Relaxed structures: amorphous Ta65Al27Ti8 oxide

A learned potential made each cell by melting and quenching, and DFT then relaxed it at 0 K.

A cell of the glass, with its volume free (Al8O68Ta20Ti3), relaxed in r2SCAN+rVV10:
99
Lattice="10.8116 0 0 0 10.8116 0 0 0 10.8116" pbc="T T T"
Ta 5.957 3.101 0.041
Ti 9.243 10.689 0.102
O 3.868 6.819 0.204
O 5.767 8.827 0.275
O 2.5 9.076 0.436
O 0.006 10.119 0.425
O 7.631 3.7 0.572
Al 0.839 8.506 0.678
Ta 7.384 8.021 0.836
O 4.562 4.312 1.057
O 1.096 6.668 1.147
O 9.108 6.856 1.067
O 9.018 1.406 1.152
O 2.644 1.23 1.265
O 10.319 4.267 1.288
O 5.436 2.104 1.603
O 6.332 6.634 1.745
O 8.159 9.544 1.712
Ta 4.569 6.115 1.807
Ta 3.621 2.645 1.971
Ta 8.863 3.112 2
O 2.253 4.066 2.05
O 0.09 8.603 2.347
Al 9.848 7.206 2.636
O 3.846 7.512 2.913
O 7.982 4.369 3.063
Ta 0.808 4.409 3.205
O 10.522 2.883 3.405
O 4.545 4.982 3.449
O 6.127 9.504 3.355
O 10.649 5.938 3.492
Al 7.904 9.504 3.538
Al 0.203 9.834 3.548
O 8.451 7.748 3.607
O 3.552 2.083 3.758
O 8.291 2.056 3.8
O 3.353 10.049 3.839
O 0.861 0.613 3.952
O 9.394 10.465 3.966
Ta 4.639 8.731 4.127
Al 2.578 0.69 4.376
Al 7.75 3.618 4.654
O 5.905 7.111 4.704
O 1.68 4.287 4.819
O 0.848 8.851 4.82
Ta 9.903 1.45 4.856
O 6.049 3.336 5.115
Ta 5.252 5.198 5.155
O 7.406 5.326 5.343
O 6.024 0.72 5.526
Ta 7.885 7.169 5.499
O 7.569 9.137 5.474
O 3.482 6.211 5.632
O 9.085 3.335 5.842
O 9.758 7.154 5.803
O 3.125 1 6
Ta 4.664 2.032 6.018
O 3.949 3.899 6.076
O 4.38 8.741 6.08
O 0.352 1.791 6.253
O 8.885 0.699 6.353
Ta 0.381 8.337 6.501
Ti 7.26 10.643 6.487
Ta 2.195 4.923 6.597
O 1.725 7.104 6.925
O 0.312 4.942 6.964
O 5.429 6.02 6.996
O 0.771 10.084 7.218
Ta 3.838 7.422 7.319
O 7.775 7.061 7.517
Ta 9.51 4.148 7.567
O 5.014 1.855 7.801
O 9.685 8.684 7.755
O 2.306 3.419 7.886
Ta 0.179 0.903 8.032
O 7.649 4.474 8.072
O 6.569 10.305 8.073
O 3.208 5.66 8.224
O 10.119 2.763 8.512
Ta 6.416 5.84 8.608
O 2.978 8.578 8.589
O 5.149 7.507 8.819
Al 5.552 0.604 8.931
O 9.574 0.344 9.138
O 9.734 5.637 9.122
Ta 9.097 7.587 9.073
O 1.558 1.033 9.241
Ti 3.08 4.128 9.31
O 5.347 4.495 9.48
O 4.207 10.683 9.828
O 6.529 1.589 9.971
O 7.386 6.75 10.005
O 0.036 7.621 10.02
O 1.51 4.665 10.13
O 3.755 2.582 10.242
Ta 3.99 8.63 10.224
O 8.395 8.998 10.155
Al 2.901 0.981 10.34
Ta 0.083 5.651 10.808

A cell of the glass, with its volume free (Al9O70Ta21Ti2), relaxed in r2SCAN+rVV10:
102
Lattice="10.9641 0 0 0 10.9641 0 0 0 10.9641" pbc="T T T"
O 4.779 5.207 0.031
O 8.979 7.033 0.081
Ta 6.149 9.108 0.133
Ta 1.265 1.26 0.171
O 3.116 1.312 0.33
Al 4.044 6.806 0.293
O 10.04 0.983 0.358
O 7.85 10.079 0.635
Al 4.733 0.786 0.662
O 7.398 4.828 0.66
O 0.737 5.145 1.066
Ta 5.828 3.925 1.229
Ta 10.55 7.001 1.261
O 6.255 7.662 1.289
O 1.343 10.581 1.35
O 4.919 10.125 1.532
O 5.472 2.025 1.728
O 0.608 2.222 1.91
Al 9.807 1.599 2.034
O 3.818 7.1 2.028
O 9.959 8.759 1.968
O 1.136 7.807 2.13
Al 8.631 10.111 2.3
O 8.062 0.976 2.391
O 9.635 5.803 2.383
O 5.111 5.019 2.532
O 9.563 3.289 2.576
Ta 0.505 4.034 2.708
Al 5.534 6.786 2.721
O 7.149 3.528 2.822
Ta 0.653 9.677 2.763
O 10.146 0.013 2.874
Al 2.449 7.146 3.138
O 3.448 0.704 3.405
O 2.154 3.399 3.481
O 7.134 6.32 3.505
O 2.569 9.128 3.451
O 7.858 9.12 3.489
Ta 4.519 9.934 3.529
O 1.242 5.802 3.62
Ta 6.819 1.734 3.665
Ta 8.464 4.754 3.706
O 5.977 0.051 3.897
O 5.491 8.243 3.855
Ti 3.304 2.221 4.325
O 10.404 4.34 4.412
O 5.198 2.64 4.636
O 0.685 10.177 4.708
O 9.13 6.537 4.788
O 3.155 7.253 4.785
Ta 7.566 7.826 4.772
O 7.831 1.599 5.18
O 7.464 4.336 5.235
O 0.589 7.86 5.167
Ta 0.081 6.025 5.277
O 3.963 9.954 5.413
O 4.563 5.157 5.514
Ta 2.323 9.088 5.589
Al 5.803 3.954 5.728
O 8.88 8.841 5.792
O 2.541 1.877 5.902
Ti 10.42 9.596 6.184
O 1.643 5.379 6.319
Ta 3.298 6.213 6.394
O 6.542 7.617 6.48
O 9.673 0.157 6.841
O 10.104 5.235 6.752
O 1.587 10.404 6.922
O 2.707 7.967 7.062
O 6.345 0.655 7.303
Ta 8.13 1.198 7.255
O 8.723 2.987 7.331
O 5.636 3.627 7.45
Ta 1.936 1.13 7.634
O 10.921 8.449 7.57
O 0.621 2.655 7.685
O 4.928 9.387 7.922
Ta 10.24 3.904 8.007
O 4.425 6.283 8.024
Ta 5.734 7.797 8.227
O 3.654 1.057 8.278
Al 5.125 0.11 8.423
O 8.868 6.682 8.554
O 0.413 5.343 8.932
O 3.12 4.141 8.996
O 8.256 0.97 9.107
Ta 5.024 4.337 9.058
O 6.498 5.759 9.12
Ta 10.132 7.956 9.171
O 1.135 0.615 9.366
O 7.035 8.546 9.444
O 9.598 9.612 9.647
O 9.192 4.127 9.658
Ta 8.146 5.618 10.044
Ta 1.696 4.843 10.126
O 4.729 8.043 10.203
O 5.471 10.917 10.193
O 5.641 3.049 10.264
Al 8.9 0.035 10.396
O 1.136 3.06 10.507
O 2.55 6.41 10.543
O 0.393 7.56 10.536

A cell of the glass, with its volume free (Al8O68Ta20Ti3), relaxed in r2SCAN+rVV10:
99
Lattice="10.7395 0 0 0 10.7395 0 0 0 10.7395" pbc="T T T"
Al 7.853 5.347 0.218
O 1.193 4.439 0.393
Ta 2.314 5.915 0.383
O 5.331 8.425 0.383
O 3.098 10.147 0.509
O 6.265 6.231 0.82
O 10.236 8.969 0.757
Ta 1.175 10.097 0.83
O 7.972 1.087 1.04
Ta 4.913 10.342 0.951
O 5.487 1.592 1.125
O 1.455 7.512 1.208
Ti 8.415 9.802 1.199
O 10.088 2.925 1.318
O 8.074 8.047 1.813
O 1.43 1.104 1.851
O 8.54 5.011 1.869
Ta 6.256 7.753 2.036
O 6.491 9.842 2.014
Al 9.186 1.663 2.162
O 2.742 5.641 2.327
O 9.719 0.006 2.374
O 3.271 2.547 2.515
O 1.59 9.6 2.724
O 4.14 0.304 2.828
O 6.811 3.279 2.881
O 4.502 8.301 2.919
Ta 5.188 2.227 2.969
Ta 9.763 4.259 3.022
Ta 0.931 7.575 3.084
O 0.055 5.958 3.204
O 0.906 3.66 3.309
Ta 2.337 0.752 3.519
Ta 2.672 4.142 3.505
O 6.356 6.446 3.489
O 10.073 8.4 3.513
O 9.212 2.538 3.645
O 4.733 4.058 3.63
Ta 6.62 4.752 4.141
Ti 9.75 10.052 4.211
O 8.043 10.364 4.516
O 5.785 1.514 4.606
O 8.543 4.862 4.603
O 2.042 7.6 4.642
Ta 4.144 8.738 4.701
O 0.565 0.405 4.761
O 2.594 2.239 4.809
O 2.874 10.145 4.978
O 2.789 4.955 5.233
O 5.676 9.556 5.198
O 4.5 7.17 5.736
O 5.769 4.763 5.828
Ta 6.815 0.428 5.867
O 10.036 9.268 5.913
Al 9.066 5.652 6.194
O 10.69 6.204 6.208
Al 1.365 7.098 6.24
O 8.137 1.746 6.325
O 8.029 7.004 6.334
Al 2.069 2.546 6.483
O 0.321 2.822 6.523
Ta 4.088 5.511 6.56
Ta 0.871 10.453 6.599
Al 8.74 8.438 6.846
O 1.449 8.699 7.111
O 2.124 0.936 7.184
O 5.593 0.442 7.28
O 8.807 4.272 7.273
O 7.804 9.898 7.25
O 3.197 3.641 7.365
O 2.631 6.579 7.382
Ta 9.469 2.588 7.467
O 10.253 0.416 7.763
O 4.73 5.367 8.407
O 3.708 9.341 8.4
Al 5.371 9.905 8.449
O 9.585 8.498 8.464
O 6.016 8.238 8.56
Al 8.822 10.428 8.636
Ti 2.513 8.14 8.734
O 8.198 1.422 8.94
O 10.389 2.992 9.197
Ta 3.886 3.566 9.212
O 5.41 2.59 9.274
O 7.107 5.836 9.347
O 1.105 6.564 9.571
Ta 5.606 6.823 9.652
O 1.284 9.096 9.783
O 2.469 2.488 9.853
O 5.693 0.055 9.983
O 3.525 7.063 9.988
Ta 10.378 7.714 10.001
O 8.224 9.793 10.195
Ta 6.961 1.912 10.32
O 0.239 0.687 10.522
O 9.264 6.395 10.545
Ta 0.657 2.574 10.649
O 7.514 3.587 10.657
O 3.815 4.675 10.735

A cell of the glass, with its volume free (Al9O70Ta21Ti2), relaxed in r2SCAN+rVV10:
102
Lattice="11.1207 0 0 0 11.1207 0 0 0 11.1207" pbc="T T T"
Ta 9.667 6.364 0.094
O 5.51 7.725 0.083
O 4.087 9.68 0.083
Al 2.795 4.734 0.341
Al 0.262 8.852 0.322
O 8.345 1.242 0.542
Ta 10.157 0.836 0.631
O 1.665 3.376 0.689
Ta 3.742 0.261 0.973
O 5.901 10.979 1.024
O 9.973 8.132 1.127
Ta 6.558 1.625 1.302
O 3.189 6.076 1.34
O 1.654 8.778 1.364
O 6.698 3.774 1.458
O 8.604 5.836 1.55
Ta 5.569 8.93 1.487
O 1.992 0.65 1.724
O 4.596 1.819 1.677
O 10.853 2.163 1.662
O 7.448 9.031 1.732
O 10.052 10.594 1.952
Ta 2.24 7.31 2.333
Ta 1.574 2.357 2.414
Al 7.799 4.662 2.533
Ti 9.051 9.148 2.501
O 3.964 10.045 2.571
O 0.659 6.456 2.759
O 5.345 7.617 2.775
O 2.815 3.753 2.939
O 7.033 1.429 3.125
O 8.935 3.475 3.143
O 9.575 7.902 3.838
O 3.122 1.491 3.943
O 6.906 5.319 3.937
O 0.554 2.465 4.009
O 2.973 7.635 3.982
O 8.391 9.995 4.107
Al 5.972 6.841 4.191
Ti 10.842 6.667 4.401
O 5.615 10.548 4.4
Ta 3.617 10.822 4.405
Ta 9.872 2.936 4.627
Ta 7.247 0.366 4.744
Ta 3.416 3.355 4.742
O 10.529 4.945 4.723
O 1.97 10.08 4.927
O 9.027 1.337 4.976
O 7.083 7.849 5.016
O 5.191 3.626 5.112
O 2.368 4.891 5.306
O 4.736 6.42 5.346
Al 6.747 4.427 5.526
O 1.003 7.324 5.488
Ta 8.616 8.605 5.673
O 8.442 3.863 5.814
Ta 3.001 6.835 5.821
O 10.43 9.426 5.992
O 6.353 1.412 6.058
O 9.521 6.799 6.064
O 3.984 0.181 6.18
O 2.621 2.636 6.319
O 7.735 10.278 6.425
O 10.928 3.359 6.547
Ta 1.074 9.394 6.6
O 2.964 8.452 6.721
Ta 9.775 5.075 6.817
O 6.653 5.48 6.908
Ta 1.571 3.99 7.182
Ta 5.216 0.79 7.521
O 2.654 5.758 7.586
O 8.085 8.19 7.638
O 0.27 5.469 7.816
O 1.024 10.868 7.784
O 0.697 8.161 8.03
O 4.538 2.335 8.25
O 8.739 5.101 8.285
O 6.872 0.548 8.441
O 5.53 7.426 8.395
Ta 7.883 10.068 8.414
Ta 7.142 6.354 8.492
O 4.628 10.3 8.496
O 1.569 3.192 8.827
O 9.511 10.748 8.934
Ta 1.602 6.808 9.022
Al 0.048 0.197 9.153
O 3.069 7.791 9.553
Ta 4.85 8.736 9.558
O 6.767 9.392 9.747
O 6.49 5.237 9.821
Al 4.341 2.437 9.964
O 8.474 6.95 9.984
O 10.965 1.755 10.109
O 1.732 5.253 10.18
Al 0.575 3.543 10.318
O 3.366 1.107 10.468
O 0.27 7.353 10.453
O 6.035 2.369 10.595
O 10.367 4.676 10.716
O 0.153 10.467 10.748
O 4.213 4.02 10.773
Al 5.992 4.129 10.999

A cell of the glass, with its volume free (Al8O68Ta20Ti3), relaxed in r2SCAN+rVV10:
99
Lattice="10.9209 0 0 0 10.9209 0 0 0 10.9209" pbc="T T T"
Ta 10.449 6.872 0.071
Al 3.81 8.065 0.133
O 0.641 2.005 0.154
O 6.72 0.273 0.454
O 4.581 2.019 0.479
Ta 2.474 2.106 0.662
O 9.039 5.877 0.673
O 5.507 5.293 0.882
Ti 6.677 9.325 0.921
Ta 7.393 4.787 0.961
O 5.399 7.869 1.015
O 7.021 2.898 1.103
O 2.677 8.463 1.338
O 2.6 0.494 1.537
O 10.798 8.068 1.478
O 9.818 0.283 1.707
O 8.183 9.006 1.815
Ta 5.78 1.42 1.935
Ta 8.966 2.067 1.9
O 2.492 3.39 2.063
Al 5.358 6.486 2.276
Al 2.424 9.844 2.279
O 8.794 4.018 2.388
Ta 10.023 9.507 2.446
O 5.392 10.506 2.468
O 7.075 5.894 2.674
O 7.583 1.333 2.888
O 10.602 2.349 2.965
O 0.874 9.987 3.121
O 4.811 2.446 3.159
O 4.158 5.424 3.319
O 4.861 7.724 3.493
Ti 3.456 3.718 3.564
Al 8.191 4.962 3.774
O 3.228 9.946 3.886
O 9.641 9.175 4.242
O 6.977 9.448 4.274
Ta 5.134 9.55 4.308
O 2.241 1.455 4.51
O 7.015 3.895 4.549
O 1.819 3.931 4.623
Ta 0.425 2.364 4.673
Al 4.174 6.684 4.767
O 9.246 5.499 5.044
Ta 1.768 10.612 5.133
O 0.069 0.518 5.286
O 4.201 3.811 5.474
O 9.734 2.799 5.558
O 1.484 8.654 5.56
Ta 8.408 9.48 5.625
O 5.442 5.968 5.735
O 2.758 6.187 5.731
O 7.92 7.533 5.729
O 5.186 10.893 5.663
O 7.863 0.359 5.929
O 4.789 8.252 5.864
Ta 6.072 4.082 6.066
Ta 2.544 4.103 6.589
O 0.971 3.063 6.745
O 6.282 2.375 6.861
Ta 9.109 6.04 6.852
Ta 6.303 7.346 6.919
Ta 1.688 7.383 6.874
O 2.496 10.764 6.865
O 10.804 6.921 7.045
Ta 6.335 0.493 7.106
O 7.207 5.279 7.054
Al 10.187 3.002 7.233
O 6.814 9.287 7.246
O 9.472 9.481 7.225
O 3.396 2.831 7.631
O 9.668 4.541 7.812
O 2.17 5.403 8.005
O 8.097 7.273 8.115
O 2.359 8.479 8.175
O 4.7 0.57 8.311
O 10.158 1.684 8.361
O 5.487 7.064 8.56
O 7.572 0.168 8.662
O 4.926 4.39 8.736
Ta 8.452 9.132 8.839
Ta 2.94 10.422 8.753
Ta 4.446 2.459 9.267
O 1.115 10.567 9.426
O 6.298 2.337 9.469
O 9.91 7.935 9.62
O 2.905 1.231 9.756
Al 2.44 5.275 9.793
Ti 5.453 5.698 9.797
Ta 10.617 0.809 9.895
O 7.203 5.116 10.04
O 3.956 9.434 9.967
Al 7.462 1.22 10.088
O 9.422 10.306 10.11
O 7.112 8.817 10.181
O 2.974 3.65 10.25
O 3.645 6.445 10.327
O 0.933 5.778 10.514
O 8.962 1.903 10.834

A cell of the glass, with its volume free (Al9O70Ta21Ti2), relaxed in r2SCAN+rVV10:
102
Lattice="11.0518 0 0 0 11.0518 0 0 0 11.0518" pbc="T T T"
O 3.589 6.4 0.035
O 6.089 6.161 0.214
O 10.922 6.616 0.171
O 9.306 2.529 0.268
Ta 1.726 5.607 0.305
O 7.23 10.577 0.381
O 4.286 0.255 0.797
O 0.271 0.969 0.799
Ta 2.618 10.472 0.845
Ta 7.835 6.624 0.949
O 0.798 9.459 0.895
O 4.689 4.166 0.99
Ti 4.729 7.537 1.029
O 3.447 8.868 1.05
Al 5.959 0.379 1.29
O 6.609 8.296 1.297
O 9.043 8.17 1.396
O 6.204 2.055 1.55
O 1.912 4.278 1.58
Ta 0.051 7.966 1.589
O 1.624 6.904 1.781
Ta 9.82 1.599 2.013
Al 7.891 9.648 2.029
O 9.188 10.939 2.296
Ta 5.045 3.152 2.505
O 7.878 5.582 2.474
O 4.343 6.926 2.619
O 3.441 2.132 2.73
O 6.467 10.632 2.76
O 0.342 2.379 2.947
O 2.35 10.534 2.857
O 8.675 2.671 3.004
Ta 1.994 3.282 3.339
O 10.672 8.074 3.428
O 3.81 4.45 3.559
O 6.309 3.614 3.821
O 7.883 8.948 3.882
Ta 8.142 4.221 4.135
O 9.976 4.815 4.073
O 1.618 5.19 4.219
Ta 3.665 6.204 4.306
Ta 2.902 9.647 4.419
Al 6.414 9.961 4.351
O 2.533 7.811 4.513
O 4.723 9.569 4.52
O 5.42 6.56 4.822
Ta 9.496 8.561 4.904
O 2.185 2.692 5.08
O 10.528 10.047 5.195
Ta 0.139 5.441 5.412
O 7.525 5.507 5.391
O 10.074 6.93 5.695
O 8.601 3.097 5.758
O 6.809 10.836 5.793
O 2.332 10.444 5.977
O 3.82 5.733 6.323
O 0.073 1.582 6.37
Al 1.484 2.62 6.642
O 11.001 3.95 6.585
Ta 5.985 5.723 6.552
O 8.573 8.768 6.632
Al 10.693 10.963 6.648
O 1.36 6.221 6.705
O 5.897 3.939 7.015
O 9.125 0.542 7.164
O 6.008 7.785 7.198
Ta 9.564 2.6 7.287
Ta 7.221 0.21 7.529
O 2.274 3.846 7.686
O 2.469 1.46 7.826
O 4.209 9.957 7.793
O 7.444 5.991 7.9
O 0.579 10.179 7.881
O 5.718 1.162 7.971
Ta 2.632 5.786 7.984
Ta 2.375 10.638 8.046
Ta 8.084 7.704 8.159
O 7.876 2.159 8.315
O 2.85 7.772 8.26
Al 6.167 2.852 8.395
Ta 4.639 8.264 8.415
O 9.814 7.031 8.5
O 4.715 6.025 8.637
O 7.162 9.729 8.698
O 10.766 1.879 8.845
O 9.459 4.115 8.771
Al 2.939 2.858 9.037
O 4.634 3.104 9.271
O 1.138 6.05 9.284
Ti 10.376 5.68 9.559
O 6.712 3.914 9.877
O 2.921 4.562 9.912
O 2.449 10.45 9.931
O 7.869 7.827 10.087
Al 8.423 3.718 10.226
O 5.188 8.604 10.177
Ta 4.913 4.833 10.292
O 2.144 2.098 10.381
Ta 0.311 2.308 10.518
Al 6.837 9.203 10.466
O 0.305 4.21 10.676
O 8.78 5.375 10.86
